Relaxed surfaces of Ti6Ir7Al16 (Fm-3m)

Miller indices refer to the conventional cell with roughly a = 12.1 Å. A slab's termination, or an adsorbate's site, needn't be the most stable one. Unless it was free, the lattice is the bulk crystal's, which may come from another functional.

A (111) slab with Al14Ir4 beyond the crystal's formula (Al30Ir11Ti6), relaxed in r2SCAN:
47
Lattice="8.5415 0 0 -4.2708 7.3972 0 0 0 26.174" pbc="T T F"
Al 0 2.737 8.156
Al -1.9 6.029 8.156
Al 1.9 6.029 8.156
Al 2.146 1.239 8.873
Al 6.395 1.239 8.873
Al 4.271 4.919 8.873
Ir 0 0 9.224
Ir -2.096 3.721 9.372
Ir 2.096 3.721 9.372
Ir 0 7.351 9.372
Al 0 4.931 9.714
Al 4.271 2.466 9.766
Al 0 2.198 10.617
Al -2.367 6.298 10.617
Al 2.367 6.298 10.617
Ti 2.747 1.586 11.938
Ti 5.795 1.586 11.938
Al -1.526 4.05 11.859
Al 1.526 4.05 11.859
Ti 4.271 4.226 11.938
Al 0 6.693 11.859
Al 0 0 12.196
Ir 0 2.466 13.087
Ir -2.135 6.164 13.087
Ir 2.135 6.164 13.087
Al 0 4.931 13.978
Ti 4.271 0.706 14.236
Ti 2.747 3.346 14.236
Ti 5.795 3.346 14.236
Al 1.526 0.881 14.315
Al 7.016 0.881 14.315
Al 4.271 5.635 14.315
Al 0 2.734 15.557
Al -1.903 6.03 15.557
Al 1.903 6.03 15.557
Al 4.271 2.466 16.408
Al 0 0 16.46
Ir 2.096 1.21 16.802
Ir 6.446 1.21 16.802
Ir 4.271 4.977 16.802
Ir 0 4.931 16.95
Al 4.271 0.013 17.301
Al 2.146 3.692 17.301
Al 6.395 3.692 17.301
Al 0 2.194 18.018
Al -2.371 6.3 18.018
Al 2.371 6.3 18.018

A (111) slab with Al12Ir3Ti2 beyond the crystal's formula (Al28Ir10Ti8), relaxed in r2SCAN:
46
Lattice="8.5415 0 0 -4.2708 7.3972 0 0 0 24.1484" pbc="T T F"
Al 2.799 6.548 7.349
Al 0.03 1.78 7.397
Al -2.714 6.534 7.397
Al 1.611 3.949 7.647
Al -0.045 6.817 7.647
Al 4.299 2.482 7.657
Ti -1.174 4.253 7.697
Ir 6.383 1.211 8.447
Ir 4.24 4.922 8.447
Ir 2.178 1.258 8.524
Al 4.269 7.396 9.535
Al 5.83 3.366 9.676
Al 4.288 0.767 9.771
Al 2.808 3.33 9.771
Ti 0.002 3.106 9.931
Ti -1.58 5.846 9.931
Ti 1.506 5.801 9.937
Al 2.032 1.173 11.203
Al 6.517 1.185 11.187
Al 4.285 5.052 11.187
Al -0.015 4.923 11.958
Ir 0 0 12.074
Ir 4.271 0 12.074
Ir -2.135 3.699 12.074
Ir 2.135 3.699 12.074
Al 4.286 2.474 12.19
Al 2.238 6.224 12.945
Al -0.014 2.346 12.961
Al -2.246 6.212 12.961
Ti 2.765 1.596 14.212
Ti 5.851 1.552 14.218
Ti 4.269 4.291 14.218
Al 1.462 4.067 14.378
Al -0.018 6.63 14.378
Al -1.559 4.031 14.472
Al 0.002 0.001 14.614
Ir 2.092 6.139 15.625
Ir 0.03 2.475 15.702
Ir -2.112 6.186 15.702
Al 4.316 0.58 16.501
Ti 5.445 3.144 16.452
Al 2.66 3.448 16.501
Al -0.028 4.915 16.491
Al 1.472 0.85 16.8
Al 6.985 0.864 16.752
Al 4.24 5.618 16.752

A (111) slab with Al22Ir8 beyond the crystal's formula (Al54Ir22Ti12), relaxed in r2SCAN:
88
Lattice="8.5415 0 0 0 14.7944 0 0 0 26.707" pbc="T T F"
Al 2.565 1.428 7.395
Al 2.177 3.835 8.252
Al 4.491 14.745 8.255
Al 6.531 13.353 9.134
Al 8.413 2.452 9.214
Al 6.467 6.054 9.237
Al 2.025 6.282 9.19
Al 2.158 13.518 9.177
Al 4.304 9.992 9.289
Al 4.318 2.474 9.417
Al 0.011 9.843 9.454
Ir 6.327 1.086 9.827
Ir 0.064 4.846 9.788
Ir 4.159 4.903 9.793
Ir 4.312 12.475 9.818
Ir 2.095 1.252 9.873
Al 4.284 7.382 9.863
Ir 6.397 8.596 9.939
Ir 2.191 8.679 9.945
Ir 0.067 12.301 9.926
Al 8.537 14.762 9.983
Al 8.538 7.303 10.639
Al 6.448 3.716 10.654
Al 6.366 11.119 10.659
Al 2.253 11.16 10.685
Al 2.018 3.695 10.868
Al 4.194 14.716 10.9
Ti 2.707 6.516 12.085
Ti 5.837 6.515 12.134
Ti 6.986 13.897 12.15
Al 5.83 1.581 12.215
Ti 8.535 1.62 12.24
Al 4.286 4.277 12.195
Al 1.531 8.974 12.248
Ti 4.269 9.026 12.232
Al 7.004 8.981 12.237
Ti 1.54 13.895 12.152
Al 2.696 1.556 12.292
Al 8.508 4.92 12.323
Al 0.002 11.648 12.253
Al 4.284 12.307 12.342
Ir 8.524 7.369 13.298
Ir 4.288 0.028 13.409
Ir 2.135 3.699 13.353
Ir 6.406 3.699 13.353
Ir 2.135 11.096 13.353
Ir 6.406 11.096 13.353
Al 4.305 2.478 14.384
Al 1.575 5.842 14.415
Al 8.528 9.885 14.365
Al 8.526 3.12 14.512
Ti 4.277 5.777 14.467
Al 6.982 5.816 14.492
Al 4.269 10.543 14.454
Ti 0.002 13.166 14.475
Al 2.739 13.217 14.459
Al 5.809 13.211 14.47
Ti 1.564 0.881 14.622
Ti 6.976 0.882 14.573
Ti 2.731 8.296 14.555
Ti 5.826 8.295 14.557
Al 2.252 3.702 15.839
Al 0.077 7.476 15.807
Al 2.018 11.031 16.022
Al 6.447 11.072 16.048
Al 4.274 0.094 16.068
Al 6.364 3.681 16.053
Al 4.275 7.429 16.724
Al 8.528 0.015 16.844
Ir 2.176 6.145 16.834
Ir 4.203 9.891 16.781
Ir 2.08 13.513 16.762
Ir 6.416 13.595 16.768
Ir 0.111 2.494 16.914
Ir 4.206 2.551 16.919
Ir 6.486 6.311 16.88
Ir 8.5 9.717 16.889
Al 8.494 4.923 17.29
Al 4.26 12.349 17.253
Al 8.508 12.199 17.418
Al 2.246 1.116 17.517
Al 6.345 1.343 17.47
Al 4.399 4.945 17.493
Al 2.112 8.673 17.53
Al 6.281 8.839 17.573
Al 2.094 3.562 18.455
Al 8.321 7.446 18.451
Al 1.706 5.969 19.312

A (111) slab with Al10Ir2 beyond the crystal's formula (Al42Ir16Ti12), relaxed in r2SCAN:
70
Lattice="8.5415 0 0 -4.2708 7.3972 0 0 0 30.3259" pbc="T T F"
Al 2.089 0.963 7.428
Al 4.481 5.107 7.428
Al 6.475 1.193 7.582
Al -0.227 5.063 7.59
Al 2.065 3.739 7.854
Al 4.241 2.483 8.136
Ir 4.268 0.044 8.292
Ir 6.367 3.679 8.292
Ir -4.258 7.39 8.294
Al -0.071 2.379 9.019
Al 2.175 6.269 9.019
Al -2.191 6.197 9.115
Ti 2.628 1.515 10.368
Ti 4.273 4.364 10.368
Al 1.576 4.021 10.499
Ti 5.578 1.711 10.573
Al -1.56 4.03 10.604
Al 0.001 6.733 10.604
Al 8.532 0.005 10.733
Ir 0.03 2.482 11.682
Ir 2.136 6.13 11.682
Ir -2.121 6.156 11.711
Al 0.013 4.924 12.651
Al 1.564 0.891 12.789
Al 6.965 0.91 12.771
Ti 2.884 3.267 12.785
Al 4.281 5.597 12.789
Ti 4.267 0.652 12.961
Ti 5.839 3.376 12.961
Al -0.005 2.553 14.326
Al -2.056 6.119 14.342
Al 2.057 6.125 14.326
Al 4.275 2.463 14.984
Ir 2.135 1.233 15.163
Ir 6.406 1.233 15.163
Ir 0 4.931 15.163
Ir 4.271 4.931 15.163
Al 8.537 0.002 15.342
Al -2.057 3.738 15.999
Al 2.056 3.744 15.983
Al 0.005 7.31 15.999
Ti 0.004 1.813 17.365
Ti 2.703 6.487 17.365
Al 2.707 1.575 17.537
Al 4.26 4.266 17.537
Ti -2.884 6.596 17.54
Al 5.847 1.556 17.555
Al -0.013 4.939 17.674
Ir -2.136 3.733 18.644
Ir 2.121 3.707 18.615
Ir -0.03 7.381 18.644
Al 4.28 2.46 19.593
Al -0.001 3.129 19.722
Al 1.56 5.833 19.722
Ti 7.235 0.755 19.753
Al -1.576 5.842 19.827
Ti 1.643 0.951 19.958
Ti 4.269 5.499 19.958
Al 2.191 3.666 21.211
Al 4.342 0.087 21.307
Al 6.367 3.594 21.307
Ir 0.002 2.422 22.034
Ir 4.258 2.473 22.032
Ir 2.175 6.184 22.034
Al -4.241 7.38 22.19
Al -2.065 6.124 22.472
Al 6.337 1.273 22.744
Al 0.227 4.8 22.736
Al 2.182 1.502 22.898
Al 4.061 4.756 22.898

A (111) slab with Al12 beyond the crystal's formula (Al44Ir14Ti12), relaxed in r2SCAN:
70
Lattice="8.5415 0 0 -4.2708 7.3972 0 0 0 30.3259" pbc="T T F"
Al 1.973 1.139 7.43
Al 6.663 1.336 7.461
Al -0.243 4.791 7.469
Al 4.488 5.102 7.461
Al 2.101 3.772 7.943
Al 0.047 7.331 7.943
Al 4.263 2.461 8.202
Ir 0.024 0.014 8.26
Ir 6.348 3.665 8.279
Al -0.056 2.381 9.11
Al -2.237 6.158 9.11
Al 2.299 6.259 9.113
Ti 2.67 1.541 10.362
Ti 5.75 1.61 10.457
Ti 4.27 4.175 10.457
Al -1.557 4.033 10.599
Al 1.557 4.026 10.56
Al -0.005 6.732 10.56
Al 0.013 0.007 10.732
Ir 0.006 2.482 11.698
Ir -2.118 6.162 11.698
Ir 2.12 6.155 11.675
Al 0.004 4.934 12.663
Al 1.567 0.905 12.783
Al 6.978 0.903 12.782
Al 4.271 5.592 12.782
Ti 4.274 0.73 12.9
Ti 2.77 3.337 12.9
Ti 5.79 3.343 12.918
Al -0.002 2.555 14.337
Al -2.059 6.119 14.337
Al 2.06 6.121 14.335
Al 4.273 2.467 14.991
Ir 2.135 1.233 15.163
Ir 6.406 1.233 15.163
Ir 0 4.931 15.163
Ir 4.271 4.931 15.163
Al 4.269 7.396 15.335
Al -2.06 3.742 15.991
Al 2.059 3.744 15.989
Al 0.002 7.308 15.989
Ti -0.004 1.735 17.426
Ti -2.77 6.526 17.426
Ti 2.752 6.52 17.408
Al 2.704 1.561 17.542
Al 5.834 1.563 17.544
Al 4.27 4.271 17.544
Al -0.004 4.929 17.662
Ir 2.118 3.701 18.628
Ir -0.006 7.381 18.628
Ir -2.12 3.707 18.651
Al 4.258 2.458 19.594
Al 1.557 5.83 19.727
Al 0.005 3.13 19.766
Al -1.557 5.837 19.766
Ti 7.062 0.856 19.868
Ti 4.272 5.688 19.868
Ti 1.601 0.924 19.964
Al 4.327 0.084 21.215
Al 6.243 3.604 21.212
Al 2.237 3.705 21.215
Ir 2.194 6.198 22.047
Al 0.008 0.005 22.124
Ir 4.246 2.452 22.066
Al -0.047 2.532 22.383
Al -2.101 6.091 22.383
Al 6.15 1.13 22.865
Al 2.298 1.326 22.896
Al 4.053 4.761 22.865
Al 0.243 5.072 22.857

A (111) slab with Al22Ir6Ti6 beyond the crystal's formula (Al54Ir20Ti18), relaxed in r2SCAN:
92
Lattice="8.5415 0 0 0 14.7944 0 0 0 24.1484" pbc="T T F"
Al 2.802 6.5 7.334
Al 8.411 1.785 7.438
Al 5.761 6.574 7.414
Al 4.261 9.121 7.373
Al 7.035 13.79 7.382
Al 1.52 13.871 7.432
Al 7.167 4.241 7.543
Al 4.184 2.386 7.647
Ti 1.374 4.178 7.63
Ti 0.102 6.782 7.572
Al 0.022 9.877 7.669
Al 2.638 11.425 7.722
Al 5.868 11.403 7.683
Ti 4.278 13.729 7.707
Ir 6.423 8.716 8.427
Ir 6.294 1.068 8.48
Ir 2.06 1.24 8.491
Ir 4.325 4.876 8.451
Ir 2.131 8.669 8.453
Ir 0.017 12.263 8.569
Al 4.273 7.434 9.544
Al 8.518 14.771 9.539
Al 5.85 3.287 9.607
Al 4.187 0.647 9.701
Al 2.754 3.351 9.684
Al 0 8.164 9.746
Ti 7.101 5.837 9.807
Ti 1.58 5.865 9.848
Al 1.491 10.693 9.843
Al 7.055 10.714 9.806
Ti 0.053 3.104 9.921
Ti 4.27 10.549 10.014
Ti 2.665 13.216 10
Ti 5.797 13.218 9.966
Al 6.494 1.155 11.146
Al 4.322 5.05 11.114
Al 2.035 1.177 11.188
Al 6.291 8.573 11.219
Al 2.237 8.575 11.255
Al 8.528 12.438 11.252
Al 0.03 4.942 11.904
Ir 2.174 3.717 12.039
Ir 6.43 3.708 11.971
Al 4.246 12.332 12.018
Ir 0 0 12.074
Ir 4.271 0 12.074
Al 4.296 2.462 12.13
Ir 0 7.397 12.074
Ir 4.271 7.397 12.074
Ir 6.368 11.077 12.11
Al 8.512 9.852 12.245
Ir 2.112 11.086 12.177
Al 0.014 2.356 12.896
Al 2.251 6.221 12.929
Al 6.305 6.22 12.893
Al 4.22 9.745 13.034
Al 2.048 13.639 13.003
Al 6.507 13.617 12.96
Ti 5.877 1.579 14.148
Ti 4.271 4.245 14.134
Ti 2.744 1.576 14.182
Ti 8.489 11.691 14.228
Al 1.487 4.08 14.342
Al 7.05 4.101 14.305
Ti 6.961 8.93 14.301
Ti 1.44 8.957 14.342
Al 0 6.631 14.402
Al 4.354 14.147 14.447
Al 5.788 11.443 14.465
Al 2.692 11.507 14.541
Al 0.024 0.024 14.609
Al 4.269 7.36 14.605
Ir 8.524 2.531 15.579
Ir 2.118 6.079 15.721
Ir 6.411 6.125 15.695
Ir 4.217 9.918 15.698
Ir 6.482 13.555 15.657
Ir 2.247 13.727 15.668
Ti 4.263 1.066 16.442
Al 5.903 3.37 16.426
Al 2.674 3.391 16.465
Al 8.519 4.917 16.479
Ti 7.168 10.617 16.519
Al 4.358 12.409 16.501
Ti 8.44 8.013 16.577
Al 1.375 10.553 16.605
Al 7.022 0.923 16.716
Al 2.781 8.221 16.734
Al 0.131 13.009 16.71
Al 1.507 1.004 16.766
Al 4.28 5.673 16.775
Al 5.739 8.294 16.814
